Relaxed surfaces of InGaSe2 (R3m)

Miller indices refer to the conventional cell with roughly a = 3.9 Å, c = 24.3 Å. A slab's termination, or an adsorbate's site, needn't be the most stable one. Unless it was free, the lattice is the bulk crystal's, which may come from another functional.

A (0001) slab (2 Ga, 2 In and 4 Se atoms), relaxed in r2SCAN+rVV10 with the first 4 atoms held:
8
Lattice="3.8779 0 0 -1.9389 3.3583 0 0 0 27.6461" pbc="T T F"
Ga 1.939 1.119 11.131
Se 0 0 12.236
Se 0 2.239 15.41
In 0 0 16.757
Se 0 0 7.175
In 1.939 1.119 8.518
Ga 0 0 19.37
Se 0 2.239 20.481

A (11-20) slab (7 Ga, 7 In and 14 Se atoms), relaxed in r2SCAN+rVV10:
28
Lattice="6.7166 0 0 2.2389 8.2397 0 0 0 25.9736" pbc="T T F"
Se 4.62 7.065 6.772
Se 2.233 3.804 7.253
In 0.299 0.015 7.435
Ga 7.018 2.625 7.75
In 5.56 8.229 8.921
Se 7.777 6.834 9.016
Ga 3.277 2.611 9.089
Se 5.488 3.795 9.209
Se 4.43 6.917 10.96
In 8.869 8.2 11.029
Ga 6.64 2.589 11.098
Se 2.165 3.66 11.087
Ga 3.265 2.544 12.987
Se 5.497 3.695 12.987
Se 7.777 6.845 12.987
In 5.516 8.181 12.987
Ga 6.64 2.589 14.875
Se 2.165 3.66 14.886
In 8.869 8.2 14.945
Se 4.43 6.917 15.013
Se 5.488 3.795 16.765
Ga 3.277 2.611 16.884
Se 7.777 6.834 16.957
In 5.56 8.229 17.052
Ga 7.018 2.625 18.224
In 0.299 0.015 18.539
Se 2.233 3.804 18.721
Se 4.62 7.065 19.201

A (1 0 -1 10) slab (7 Ga, 7 In and 14 Se atoms), relaxed in r2SCAN+rVV10 with the first 12 atoms held:
28
Lattice="3.8779 0 0 0 13.8999 0 0 0 28.3742" pbc="T T F"
Se 0 3.486 11.152
Ga 1.939 1.929 11.379
In 0 11.576 11.492
Se 1.939 6.191 13.142
Se 1.939 11.678 13.241
Ga 0 4.634 13.369
In 1.939 0.38 13.483
Se 0 8.896 15.133
Se 0 0.483 15.232
Ga 1.939 7.339 15.36
In 0 3.085 15.474
Se 1.939 3.188 17.223
In 0 7.966 6.789
Se 0 12.101 7.185
Ga 1.939 10.615 7.713
Se 1.939 6.513 8.171
Se 1.939 0.834 9.149
Ga 0 13.203 9.427
In 1.939 8.673 9.568
Se 0 8.903 11.268
Ga 0 10.038 17.306
Se 1.939 11.547 17.264
In 1.939 5.833 17.544
Se 0 6.021 19.318
In 0 8.655 19.477
Ga 1.939 11.793 19.796
Se 0 13.046 20.344
Se 1.939 9.58 20.96

A (10-17) slab (7 Ga, 7 In and 14 Se atoms), relaxed in r2SCAN+rVV10 with the first 12 atoms held:
28
Lattice="3.8779 0 0 -1.9389 11.3709 0 0 0 30.6811" pbc="T T F"
In 0 4.633 12.037
Ga 1.939 8.841 12.67
Se 0 10.414 12.719
Se 1.939 4.428 13.777
In 1.939 6.948 14.471
Ga 0 11.155 15.103
Se 0 1.357 15.153
Se 0 6.743 16.21
In 0 9.262 16.904
Ga 0 2.099 17.537
Se 1.939 3.672 17.586
Se 1.939 9.057 18.644
In 0.889 2.25 6.547
Se 2.818 0.664 7.652
Se -0.246 6.02 7.861
Ga 1.665 4.489 8.039
In 2.147 2.344 9.579
Ga -0.105 6.612 10.293
Se 1.851 8.175 10.287
Se 0.174 2.055 11.289
In 0 0.237 19.432
Ga 1.939 4.393 19.934
Se 0 5.885 20.163
Se 1.939 0.078 21.207
In 1.939 2.645 21.828
Ga 0 5.676 22.698
Se 0 3.291 23.451
Se 1.939 6.81 23.462
